Relaxed structures: P21/m HfTe3(001) on Fm-3m TaN(100)

5 cells of HfTe3(001) on 12 of TaN(100), with [1-20] along [01-2]; the film is strained by −0.1% and −0.2% in the plane and +0.2% along its normal. The learned potential PET-MAD placed the film on the substrate, for up to three pairs of terminations. DFT then relaxed up to 6 Å on each side of the interface, with the rest of the substrate held and the rest of the film rigid, and the same atoms of each slab alone.

The interface (20 Hf, 72 N, 72 Ta and 60 Te atoms), relaxed in r2SCAN+rVV10:
224
Lattice="3.1032 9.3095 0 -12.4126 0 0 0 0 44.8" pbc="T T F"
N -9.587 3.003 6.907
N -6.484 3.003 6.907
N -3.381 3.003 6.907
N -0.277 3.003 6.907
N -9.587 6.106 6.907
N -6.484 6.106 6.907
N -3.381 6.106 6.907
N -0.277 6.106 6.907
N -6.484 9.209 6.907
N -3.381 9.209 6.907
N -0.277 9.209 6.907
N 2.826 9.209 6.907
Ta -11.14 1.448 7.269
Ta -8.037 1.448 7.269
Ta -4.934 1.448 7.269
Ta -1.831 1.448 7.269
Ta -8.037 4.551 7.269
Ta -4.934 4.551 7.269
Ta -1.831 4.551 7.269
Ta 1.272 4.551 7.269
Ta -8.037 7.654 7.269
Ta -4.934 7.654 7.269
Ta -1.831 7.654 7.269
Ta 1.272 7.654 7.269
Ta -9.547 3.025 9.194
Ta -6.444 3.025 9.194
Ta -3.341 3.025 9.194
Ta -0.238 3.025 9.194
Ta -9.547 6.128 9.194
Ta -6.444 6.128 9.194
Ta -3.341 6.128 9.194
Ta -0.238 6.128 9.194
Ta -6.444 9.231 9.194
Ta -3.341 9.231 9.194
Ta -0.238 9.231 9.194
Ta 2.865 9.231 9.194
N -11.098 1.476 9.445
N -7.995 1.476 9.445
N -4.892 1.476 9.445
N -1.789 1.476 9.445
N -7.995 4.58 9.445
N -4.892 4.58 9.445
N -1.789 4.58 9.445
N 1.314 4.58 9.445
N -7.995 7.683 9.445
N -4.892 7.683 9.445
N -1.789 7.683 9.445
N 1.314 7.683 9.445
N -9.61 3.011 11.449
N -6.507 3.011 11.449
N -3.404 3.011 11.449
N -0.301 3.011 11.449
N -9.61 6.114 11.449
N -6.507 6.114 11.449
N -3.404 6.114 11.449
N -0.301 6.114 11.449
N -6.507 9.217 11.449
N -3.404 9.217 11.449
N -0.301 9.217 11.449
N 2.802 9.217 11.449
Ta -11.154 1.462 11.66
Ta -8.05 1.462 11.66
Ta -4.947 1.462 11.66
Ta -1.844 1.462 11.66
Ta -8.05 4.565 11.66
Ta -4.947 4.565 11.66
Ta -1.844 4.565 11.66
Ta 1.259 4.565 11.66
Ta -8.05 7.668 11.66
Ta -4.947 7.668 11.66
Ta -1.844 7.668 11.66
Ta 1.259 7.668 11.66
Ta -9.584 0.036 13.674
Ta -3.332 0.091 13.654
Ta -9.379 2.992 13.651
Ta -3.2 2.953 13.656
Ta -6.505 3.144 13.661
Ta -0.271 3.144 13.655
Ta -6.267 6.093 13.654
Ta -0.064 6.087 13.66
Ta -9.585 6.252 13.65
Ta -3.347 6.26 13.66
Ta -3.217 9.137 13.656
Ta 3.049 9.2 13.662
N -4.947 1.584 13.832
N -8.002 4.746 13.848
N -1.607 7.656 13.849
N -7.854 1.408 13.883
N -1.614 1.435 13.893
N -11.089 1.621 13.895
N -4.74 4.528 13.864
N 1.461 4.515 13.861
N -1.802 4.699 13.869
N -7.85 7.621 13.891
N -4.914 7.8 13.906
N 1.304 7.835 13.863
N -9.546 0.011 15.93
N -3.354 0.087 15.912
N -9.38 2.974 15.885
N -3.188 2.982 15.87
N -6.427 3.181 15.914
N -0.195 3.184 15.9
N -0.176 6.048 15.914
N -6.379 6.075 15.927
N -9.631 6.243 15.874
N -3.386 6.23 15.87
N -3.215 9.166 15.905
N 2.947 9.213 15.917
Ta -4.878 1.604 16.02
Ta -8.059 4.676 16.044
Ta -1.735 7.632 16.035
Ta -7.801 1.432 16.116
Ta -1.589 1.516 16.124
Ta -11.068 1.604 16.144
Ta 1.466 4.526 16.074
Ta -4.727 4.553 16.089
Ta -1.855 4.66 16.12
Ta -7.957 7.626 16.12
Ta 1.189 7.773 16.076
Ta -4.958 7.736 16.155
Ta -6.524 3.025 18.039
Ta -9.304 6.156 18.033
Ta -6.505 0.115 18.141
Ta -3.473 3.019 18.1
Ta -9.73 3.092 18.123
Ta -3.074 6.192 18.127
Ta -0.024 6.239 18.082
Ta -6.153 6.254 18.141
Ta -0.057 9.104 18.08
Ta 3.007 9.171 18.145
Ta -9.465 0.016 18.167
N -4.865 1.43 18.151
Ta -0.407 2.952 18.154
N -7.894 4.591 18.2
N 1.326 4.682 18.234
N 1.554 7.644 18.234
N -1.703 7.798 18.183
N -1.819 1.4 18.298
N -8.1 1.64 18.295
N -4.856 4.617 18.27
N -1.7 4.59 18.286
N -11.127 1.495 18.384
N -7.796 7.68 18.353
N -4.704 7.776 18.362
Te -6.641 1.049 21.032
Te -3.858 2.241 21.007
Te -2.525 6.615 21.033
Te 0.254 7.593 21.001
Te -9.497 0.18 21.122
Te -1.023 2.975 21.11
Te -10.62 3.755 21.099
Te -9.306 8.642 21.088
Te -5.337 5.898 21.16
Te -8.016 4.917 21.271
Hf -1.966 0.691 22.759
Hf -8.689 2.51 22.816
Hf -3.175 4.412 22.795
Hf -10.062 6.238 22.776
Hf -4.417 8.108 22.809
Te -11.535 1.593 23.941
Te -5.948 3.452 23.917
Te -0.385 5.322 23.901
Te -1.617 9.047 23.894
Te -7.237 7.208 23.951
Te -8.128 0.653 24.942
Te -2.525 2.533 24.903
Te -9.4 4.392 24.922
Te -3.807 6.244 24.928
Te 1.77 8.129 24.895
Hf -5.343 1.599 26.103
Hf 0.243 3.461 26.103
Hf -6.584 5.322 26.103
Hf -0.999 7.184 26.103
Hf -7.826 9.046 26.103
Te -0.489 1.113 27.747
Te -7.316 2.975 27.747
Te -1.73 4.837 27.747
Te -8.557 6.699 27.747
Te -2.971 8.561 27.747
Te -3.399 0.216 27.788
Te -10.226 2.078 27.788
Te -4.641 3.94 27.788
Te 0.945 5.802 27.788
Te -5.882 7.664 27.788
Te -8.121 0.642 31.152
Te -5.45 1.59 31.208
Te -2.535 2.504 31.152
Te 0.135 3.452 31.208
Te -9.362 4.366 31.152
Te -6.692 5.314 31.208
Te -3.776 6.228 31.152
Te -1.106 7.176 31.208
Te 1.809 8.09 31.152
Te -7.933 9.038 31.208
Hf -0.595 1.106 32.849
Hf -7.422 2.968 32.849
Hf -1.837 4.83 32.849
Hf -8.663 6.692 32.849
Hf -3.078 8.554 32.849
Te -3.379 0.185 34.008
Te -10.206 2.047 34.008
Te -4.62 3.909 34.008
Te 0.965 5.771 34.008
Te -5.861 7.632 34.008
Te -6.802 1.109 35.034
Te -1.216 2.971 35.034
Te -8.043 4.833 35.034
Te -2.458 6.694 35.034
Te -9.285 8.556 35.034
Hf -9.591 0.181 36.195
Hf -4.006 2.043 36.195
Hf -10.833 3.905 36.195
Hf -5.247 5.767 36.195
Hf 0.339 7.629 36.195
Te -2.039 0.628 37.862
Te -11.564 1.596 37.855
Te -8.866 2.49 37.862
Te -5.978 3.458 37.855
Te -3.28 4.352 37.862
Te -0.392 5.319 37.855
Te -10.107 6.214 37.862
Te -7.219 7.181 37.855
Te -4.521 8.076 37.862
Te -1.633 9.043 37.855

The strained slab of P21/m HfTe3(001) alone (20 Hf and 60 Te atoms), relaxed in r2SCAN+rVV10:
80
Lattice="3.1032 9.3095 0 -12.4126 0 0 0 0 30.24" pbc="T T F"
Te -9.391 0.091 6.718
Te -6.733 0.983 6.73
Te -3.805 1.953 6.717
Te -1.147 2.844 6.729
Te -10.633 3.815 6.718
Te -7.974 4.707 6.73
Te -5.047 5.678 6.717
Te -2.388 6.569 6.73
Te 0.539 7.539 6.717
Te -9.216 8.43 6.73
Hf -1.859 0.536 8.402
Hf -8.686 2.398 8.402
Hf -3.101 4.26 8.401
Hf -9.928 6.122 8.402
Hf -4.342 7.984 8.402
Te -11.475 1.468 9.546
Te -5.889 3.33 9.546
Te -0.303 5.192 9.546
Te -7.13 7.054 9.546
Te -1.545 8.916 9.546
Te -8.064 0.536 10.599
Te -2.478 2.398 10.599
Te -9.305 4.26 10.599
Te -3.719 6.121 10.599
Te 1.866 7.983 10.599
Hf -5.267 1.468 11.75
Hf 0.319 3.33 11.75
Hf -6.508 5.192 11.75
Hf -0.922 7.054 11.75
Hf -7.749 8.915 11.75
Te -3.323 0.086 13.435
Te -0.412 0.983 13.394
Te -10.15 1.947 13.435
Te -7.239 2.845 13.394
Te -4.564 3.809 13.435
Te -1.654 4.707 13.394
Te 1.021 5.671 13.435
Te -8.481 6.568 13.394
Te -5.806 7.533 13.435
Te -2.895 8.43 13.394
Te -8.045 0.511 16.799
Te -2.459 2.373 16.799
Te -9.286 4.235 16.799
Te -3.7 6.097 16.799
Te 1.885 7.959 16.799
Te -5.374 1.46 16.855
Te 0.211 3.321 16.855
Te -6.615 5.183 16.855
Te -1.03 7.045 16.855
Te -7.857 8.907 16.855
Hf -0.519 0.976 18.496
Hf -7.346 2.837 18.496
Hf -1.76 4.699 18.496
Hf -8.587 6.561 18.496
Hf -3.002 8.423 18.496
Te -3.303 0.054 19.655
Te -10.13 1.916 19.655
Te -4.544 3.778 19.655
Te 1.042 5.64 19.655
Te -5.785 7.502 19.655
Te -6.726 0.978 20.681
Te -1.14 2.84 20.681
Te -7.967 4.702 20.681
Te -2.382 6.564 20.681
Te -9.208 8.426 20.681
Hf -9.515 0.051 21.842
Hf -3.93 1.913 21.842
Hf -10.757 3.775 21.842
Hf -5.171 5.636 21.842
Hf 0.415 7.498 21.842
Te -1.963 0.497 23.509
Te -11.487 1.465 23.502
Te -8.79 2.359 23.509
Te -5.902 3.327 23.502
Te -3.204 4.221 23.509
Te -0.316 5.189 23.502
Te -10.031 6.083 23.509
Te -7.143 7.051 23.502
Te -4.445 7.945 23.509
Te -1.557 8.912 23.502
